Relaxed surfaces of CaSbPt5Co (P4/mmm)

Miller indices refer to the conventional cell with roughly a = 4.0 Å, c = 8.0 Å. A slab's termination, or an adsorbate's site, needn't be the most stable one. Unless it was free, the lattice is the bulk crystal's, which may come from another functional.

A (112) slab with H added as an adsorbate (8 Ca, 8 Co, 1 H, 40 Pt and 8 Sb atoms, net moment 0.1 μB), relaxed in RPBE with the first 32 atoms held:
65
Lattice="5.771 0 0 0 19.96 0 0 0 22.2533" pbc="T T F"
Ca 0 0.2 5.863
Ca 0 10.18 5.863
Sb 2.885 5.186 6.063
Sb 2.885 15.166 6.063
Co 0 5.152 6.416
Pt 1.428 7.451 6.399
Pt 4.343 7.451 6.399
Co 0 15.132 6.416
Pt 1.428 17.431 6.399
Pt 4.343 17.431 6.399
Pt 2.885 9.891 6.46
Pt 2.885 19.871 6.46
Pt 1.48 2.859 6.566
Pt 4.291 2.859 6.566
Pt 1.48 12.839 6.566
Pt 4.291 12.839 6.566
Pt 0 8.511 8.503
Pt 0 18.491 8.503
Pt 1.496 5.54 8.588
Pt 4.275 5.54 8.588
Pt 1.496 15.52 8.588
Pt 4.275 15.52 8.588
Pt 1.432 0.928 8.654
Pt 4.339 0.928 8.654
Pt 1.432 10.908 8.654
Pt 4.339 10.908 8.654
Sb 0 3.304 8.795
Co 2.885 3.257 8.848
Co 2.885 13.237 8.848
Sb 0 13.284 8.795
Ca 2.885 8.216 8.866
Ca 2.885 18.196 8.866
Co 0 1.713 10.902
Ca 0 6.735 10.888
Co 0 11.698 10.903
Ca 0 16.688 10.941
Sb 2.885 1.658 10.953
Sb 2.885 11.636 10.966
Pt 1.457 4.048 11.094
Pt 4.314 4.048 11.094
Pt 1.465 14.029 11.069
Pt 4.306 14.029 11.069
Pt 1.387 9.411 11.17
Pt 4.384 9.411 11.17
Pt 1.385 19.376 11.163
Pt 4.386 19.376 11.163
Pt 2.885 6.448 11.253
Pt 2.885 16.439 11.264
Pt 1.413 2.14 13.186
Pt 4.358 2.14 13.186
Pt 1.402 12.123 13.187
Pt 4.369 12.123 13.187
Pt 0 5.062 13.293
Co 2.885 9.818 13.337
Co 2.885 19.804 13.321
Pt 1.456 7.51 13.355
Pt 4.315 7.51 13.355
Pt 0 14.822 13.363
Pt 1.483 17.513 13.413
Pt 4.288 17.513 13.413
Sb 0 9.781 13.688
Sb 0 19.802 13.673
Ca 2.885 4.795 13.896
Ca 2.885 14.751 13.881
H 0 16.429 14.085

A (112) slab with H added as an adsorbate (8 Ca, 8 Co, 1 H, 40 Pt and 8 Sb atoms), relaxed in RPBE with the first 32 atoms held:
65
Lattice="5.771 0 0 0 19.96 0 0 0 22.2533" pbc="T T F"
Ca 0 0.2 5.863
Ca 0 10.18 5.863
Sb 2.885 5.186 6.063
Sb 2.885 15.166 6.063
Co 0 5.152 6.416
Pt 1.428 7.451 6.399
Pt 4.343 7.451 6.399
Co 0 15.132 6.416
Pt 1.428 17.431 6.399
Pt 4.343 17.431 6.399
Pt 2.885 9.891 6.46
Pt 2.885 19.871 6.46
Pt 1.48 2.859 6.566
Pt 4.291 2.859 6.566
Pt 1.48 12.839 6.566
Pt 4.291 12.839 6.566
Pt 0 8.511 8.503
Pt 0 18.491 8.503
Pt 1.496 5.54 8.588
Pt 4.275 5.54 8.588
Pt 1.496 15.52 8.588
Pt 4.275 15.52 8.588
Pt 1.432 0.928 8.654
Pt 4.339 0.928 8.654
Pt 1.432 10.908 8.654
Pt 4.339 10.908 8.654
Sb 0 3.304 8.795
Co 2.885 3.257 8.848
Co 2.885 13.237 8.848
Sb 0 13.284 8.795
Ca 2.885 8.216 8.866
Ca 2.885 18.196 8.866
Co 5.77 1.711 10.902
Ca 0.005 6.737 10.886
Co 0.011 11.705 10.904
Ca 0.003 16.698 10.917
Sb 2.873 1.659 10.951
Sb 2.898 11.645 10.962
Pt 1.457 4.049 11.094
Pt 4.316 4.042 11.099
Pt 1.466 14.032 11.082
Pt 4.318 14.04 11.096
Pt 1.397 9.418 11.171
Pt 4.393 9.416 11.163
Pt 1.374 19.367 11.18
Pt 4.37 19.379 11.157
Pt 2.892 6.444 11.251
Pt 2.89 16.443 11.256
Pt 1.405 2.149 13.187
Pt 4.351 2.115 13.181
Pt 1.433 12.107 13.187
Pt 4.397 12.125 13.188
Pt 0.014 5.067 13.291
Pt 1.47 7.517 13.349
Pt 4.324 7.512 13.35
Co 2.905 9.819 13.337
Pt 0.002 14.942 13.342
Co 2.869 19.804 13.324
Pt 1.456 17.504 13.409
Pt 4.297 17.541 13.35
Sb 0.006 9.782 13.691
Sb 0.018 19.801 13.701
Ca 2.9 4.792 13.893
Ca 2.912 14.753 13.868
H 0.809 16.112 14.37

A (112) slab with H added as an adsorbate (8 Ca, 8 Co, 1 H, 40 Pt and 8 Sb atoms, net moment 0.1 μB), relaxed in RPBE with the first 32 atoms held:
65
Lattice="5.771 0 0 0 19.96 0 0 0 22.2533" pbc="T T F"
Ca 0 0.2 5.863
Ca 0 10.18 5.863
Sb 2.885 5.186 6.063
Sb 2.885 15.166 6.063
Co 0 5.152 6.416
Pt 1.428 7.451 6.399
Pt 4.343 7.451 6.399
Co 0 15.132 6.416
Pt 1.428 17.431 6.399
Pt 4.343 17.431 6.399
Pt 2.885 9.891 6.46
Pt 2.885 19.871 6.46
Pt 1.48 2.859 6.566
Pt 4.291 2.859 6.566
Pt 1.48 12.839 6.566
Pt 4.291 12.839 6.566
Pt 0 8.511 8.503
Pt 0 18.491 8.503
Pt 1.496 5.54 8.588
Pt 4.275 5.54 8.588
Pt 1.496 15.52 8.588
Pt 4.275 15.52 8.588
Pt 1.432 0.928 8.654
Pt 4.339 0.928 8.654
Pt 1.432 10.908 8.654
Pt 4.339 10.908 8.654
Sb 0 3.304 8.795
Co 2.885 3.257 8.848
Co 2.885 13.237 8.848
Sb 0 13.284 8.795
Ca 2.885 8.216 8.866
Ca 2.885 18.196 8.866
Co 0 1.717 10.903
Ca 0 6.73 10.883
Co 0 11.693 10.905
Ca 0 16.714 10.888
Sb 2.885 1.665 10.961
Sb 2.885 11.644 10.958
Pt 1.459 4.04 11.097
Pt 4.312 4.04 11.097
Pt 1.455 14.019 11.097
Pt 4.316 14.019 11.097
Pt 2.885 6.436 11.246
Pt 1.389 9.406 11.164
Pt 4.382 9.406 11.164
Pt 2.885 16.415 11.246
Pt 1.386 19.398 11.177
Pt 4.385 19.398 11.177
Pt 1.432 2.095 13.241
Pt 4.339 2.095 13.241
Pt 1.405 12.089 13.189
Pt 4.366 12.089 13.189
Pt 1.459 7.495 13.346
Pt 4.312 7.495 13.346
Co 2.885 9.802 13.335
Pt 0 15.022 13.294
Co 2.885 19.76 13.346
Pt 0 5.061 13.361
Pt 1.46 17.459 13.355
Pt 4.311 17.459 13.355
Sb 0 9.762 13.687
Sb 0 19.715 13.7
H 0 3.302 13.775
Ca 2.885 4.791 13.911
Ca 2.885 14.739 13.894

A (112) slab with OH added as an adsorbate (8 Ca, 8 Co, 1 H, 1 O, 40 Pt and 8 Sb atoms, net moment 0.2 μB), relaxed in RPBE with the first 32 atoms held:
66
Lattice="5.771 0 0 0 19.96 0 0 0 22.2533" pbc="T T F"
Ca 0 0.2 5.863
Ca 0 10.18 5.863
Sb 2.885 5.186 6.063
Sb 2.885 15.166 6.063
Co 0 5.152 6.416
Pt 1.428 7.451 6.399
Pt 4.343 7.451 6.399
Co 0 15.132 6.416
Pt 1.428 17.431 6.399
Pt 4.343 17.431 6.399
Pt 2.885 9.891 6.46
Pt 2.885 19.871 6.46
Pt 1.48 2.859 6.566
Pt 4.291 2.859 6.566
Pt 1.48 12.839 6.566
Pt 4.291 12.839 6.566
Pt 0 8.511 8.503
Pt 0 18.491 8.503
Pt 1.496 5.54 8.588
Pt 4.275 5.54 8.588
Pt 1.496 15.52 8.588
Pt 4.275 15.52 8.588
Pt 1.432 0.928 8.654
Pt 4.339 0.928 8.654
Pt 1.432 10.908 8.654
Pt 4.339 10.908 8.654
Sb 0 3.304 8.795
Co 2.885 3.257 8.848
Co 2.885 13.237 8.848
Sb 0 13.284 8.795
Ca 2.885 8.216 8.866
Ca 2.885 18.196 8.866
Co 0.026 1.721 10.902
Sb 2.865 1.651 10.95
Ca 0.005 6.739 10.887
Co 5.762 11.702 10.899
Ca 5.753 16.702 10.898
Sb 2.905 11.658 10.95
Pt 1.461 4.058 11.094
Pt 4.315 4.052 11.077
Pt 1.441 14.023 11.089
Pt 4.306 14.07 11.15
Pt 4.419 19.413 11.146
Pt 2.889 6.449 11.249
Pt 1.396 9.425 11.164
Pt 4.388 9.409 11.158
Pt 2.85 16.44 11.24
Pt 1.413 19.324 11.193
Pt 1.399 2.144 13.189
Pt 4.347 2.2 13.175
Pt 1.419 12.056 13.169
Pt 4.38 12.098 13.195
Pt 5.757 5.051 13.293
Pt 1.461 7.515 13.346
Co 2.906 9.802 13.331
Pt 5.652 14.96 13.317
Pt 4.296 17.551 13.296
Co 2.917 19.87 13.325
Pt 4.319 7.496 13.351
Pt 1.471 17.649 13.364
Sb 5.753 9.764 13.697
Sb 5.696 19.858 13.731
Ca 2.868 4.811 13.904
Ca 2.83 14.74 13.91
O 1.19 15.913 14.939
H 0.575 16.289 15.586

A (112) slab with OH added as an adsorbate (8 Ca, 8 Co, 1 H, 1 O, 40 Pt and 8 Sb atoms, net moment 0.6 μB), relaxed in RPBE with the first 32 atoms held:
66
Lattice="5.771 0 0 0 19.96 0 0 0 22.2533" pbc="T T F"
Ca 0 0.2 5.863
Ca 0 10.18 5.863
Sb 2.885 5.186 6.063
Sb 2.885 15.166 6.063
Co 0 5.152 6.416
Pt 1.428 7.451 6.399
Pt 4.343 7.451 6.399
Co 0 15.132 6.416
Pt 1.428 17.431 6.399
Pt 4.343 17.431 6.399
Pt 2.885 9.891 6.46
Pt 2.885 19.871 6.46
Pt 1.48 2.859 6.566
Pt 4.291 2.859 6.566
Pt 1.48 12.839 6.566
Pt 4.291 12.839 6.566
Pt 0 8.511 8.503
Pt 0 18.491 8.503
Pt 1.496 5.54 8.588
Pt 4.275 5.54 8.588
Pt 1.496 15.52 8.588
Pt 4.275 15.52 8.588
Pt 1.432 0.928 8.654
Pt 4.339 0.928 8.654
Pt 1.432 10.908 8.654
Pt 4.339 10.908 8.654
Sb 0 3.304 8.795
Co 2.885 3.257 8.848
Co 2.885 13.237 8.848
Sb 0 13.284 8.795
Ca 2.885 8.216 8.866
Ca 2.885 18.196 8.866
Co 0.003 1.73 10.901
Co 0.005 11.685 10.914
Ca 5.769 16.713 10.884
Sb 2.897 1.679 10.954
Ca 0.016 6.694 11.002
Sb 2.909 11.648 10.961
Pt 1.475 4.074 11.081
Pt 4.319 4.11 11.144
Pt 1.382 9.418 11.056
Pt 4.431 9.395 11.061
Pt 1.459 14.014 11.103
Pt 4.312 14.023 11.096
Pt 2.88 16.415 11.242
Pt 1.399 19.393 11.153
Pt 4.393 19.394 11.154
Pt 2.891 6.492 11.396
Pt 1.415 2.078 13.171
Pt 4.357 2.108 13.186
Co 2.954 9.997 13.205
Pt 1.389 12.076 13.187
Pt 4.434 12.13 13.196
Pt 4.372 7.841 13.331
Pt 1.471 7.942 13.32
Pt 5.757 15.035 13.288
Pt 1.459 17.486 13.34
Pt 4.305 17.465 13.344
Co 2.894 19.777 13.317
Pt 5.716 4.642 13.416
Sb 5.745 19.733 13.675
Ca 2.869 14.748 13.889
Ca 2.844 4.879 13.974
Sb 5.741 9.993 14.36
O 0.955 5.161 15.218
H 0.593 6.015 15.504

A (112) slab (8 Ca, 8 Co, 40 Pt and 8 Sb atoms), relaxed in RPBE with the first 32 atoms held:
64
Lattice="5.771 0 0 0 19.96 0 0 0 22.2533" pbc="T T F"
Ca 0 0.2 5.863
Ca 0 10.18 5.863
Sb 2.885 5.186 6.063
Sb 2.885 15.166 6.063
Co 0 5.152 6.416
Pt 1.428 7.451 6.399
Pt 4.343 7.451 6.399
Co 0 15.132 6.416
Pt 1.428 17.431 6.399
Pt 4.343 17.431 6.399
Pt 2.885 9.891 6.46
Pt 2.885 19.871 6.46
Pt 1.48 2.859 6.566
Pt 4.291 2.859 6.566
Pt 1.48 12.839 6.566
Pt 4.291 12.839 6.566
Pt 0 8.511 8.503
Pt 0 18.491 8.503
Pt 1.496 5.54 8.588
Pt 4.275 5.54 8.588
Pt 1.496 15.52 8.588
Pt 4.275 15.52 8.588
Pt 1.432 0.928 8.654
Pt 4.339 0.928 8.654
Pt 1.432 10.908 8.654
Pt 4.339 10.908 8.654
Sb 0 3.304 8.795
Co 2.885 3.257 8.848
Co 2.885 13.237 8.848
Sb 0 13.284 8.795
Ca 2.885 8.216 8.866
Ca 2.885 18.196 8.866
Co 0 1.717 10.907
Ca -0.001 6.736 10.887
Co 0 11.697 10.906
Ca 0 16.716 10.888
Sb 2.886 1.668 10.96
Sb 2.887 11.649 10.96
Pt 1.454 4.043 11.1
Pt 4.316 4.043 11.1
Pt 1.454 14.024 11.099
Pt 4.317 14.025 11.099
Pt 2.885 6.442 11.247
Pt 1.393 9.411 11.165
Pt 4.384 9.411 11.167
Pt 2.885 16.423 11.248
Pt 1.39 19.391 11.165
Pt 4.383 19.391 11.165
Pt 1.405 2.109 13.189
Pt 4.365 2.111 13.19
Pt 1.406 12.09 13.188
Pt 4.365 12.094 13.188
Pt 5.769 5.061 13.293
Co 2.886 9.8 13.34
Pt 5.769 15.041 13.293
Co 2.886 19.779 13.339
Pt 1.457 7.503 13.352
Pt 4.312 7.497 13.353
Pt 1.458 17.481 13.354
Pt 4.312 17.479 13.355
Sb 5.766 9.765 13.688
Sb 5.77 19.743 13.69
Ca 2.883 4.771 13.888
Ca 2.884 14.752 13.889
